Relaxed structures: P4/mmm TiAl(101) on Pm-3m NiAl(110)

5 cells of TiAl(101) on 6 of NiAl(110), with [10-1] along [1-11]; the film is strained by +0.2% and −0.2% in the plane and +0.2% along its normal. The learned potential PET-MAD placed the film on the substrate, for up to three pairs of terminations. DFT then relaxed up to 6 Å on each side of the interface, with the rest of the substrate held and the rest of the film rigid, and the same atoms of each slab alone.

The strained slab of P4/mmm TiAl(101) alone (25 Al and 25 Ti atoms), relaxed in r2SCAN+rVV10:
50
Lattice="2.8572 4.0408 0 -11.429 8.0815 0 0 0 22.4" pbc="T T F"
Al 1.069 3.164 6.525
Al -1.217 4.78 6.525
Al -3.502 6.396 6.525
Al -5.788 8.013 6.525
Al -8.074 9.629 6.525
Ti -1.492 1.965 6.651
Ti -3.778 3.582 6.651
Ti -6.064 5.198 6.651
Ti -8.35 6.815 6.651
Ti -10.635 8.431 6.651
Al 0.17 1.891 8.884
Al -2.116 3.508 8.884
Ti 0.451 4.713 8.896
Al -4.401 5.124 8.884
Ti -1.834 6.33 8.896
Al -6.687 6.74 8.884
Ti -4.12 7.946 8.896
Al -8.973 8.357 8.884
Ti -6.406 9.562 8.896
Ti -8.692 11.178 8.896
Al -0.742 0.6 11.196
Al -3.028 2.216 11.196
Ti -0.457 3.429 11.196
Al -5.314 3.833 11.196
Ti -2.742 5.045 11.196
Al -7.6 5.449 11.196
Ti -5.028 6.661 11.196
Al -9.885 7.065 11.196
Ti -7.314 8.277 11.196
Ti -9.6 9.894 11.196
Ti -1.375 2.127 13.484
Al 1.196 3.34 13.511
Ti -3.661 3.743 13.484
Al -1.09 4.956 13.511
Ti -5.946 5.359 13.484
Al -3.376 6.573 13.511
Ti -8.232 6.976 13.484
Al -5.662 8.189 13.511
Ti -10.518 8.592 13.484
Al -7.948 9.805 13.511
Ti 0.564 4.866 15.765
Ti -1.722 6.482 15.765
Ti -4.008 8.098 15.765
Ti -6.294 9.715 15.765
Ti -8.579 11.331 15.765
Al 0.287 2.05 15.89
Al -1.999 3.666 15.89
Al -4.285 5.282 15.89
Al -6.571 6.899 15.89
Al -8.857 8.515 15.89
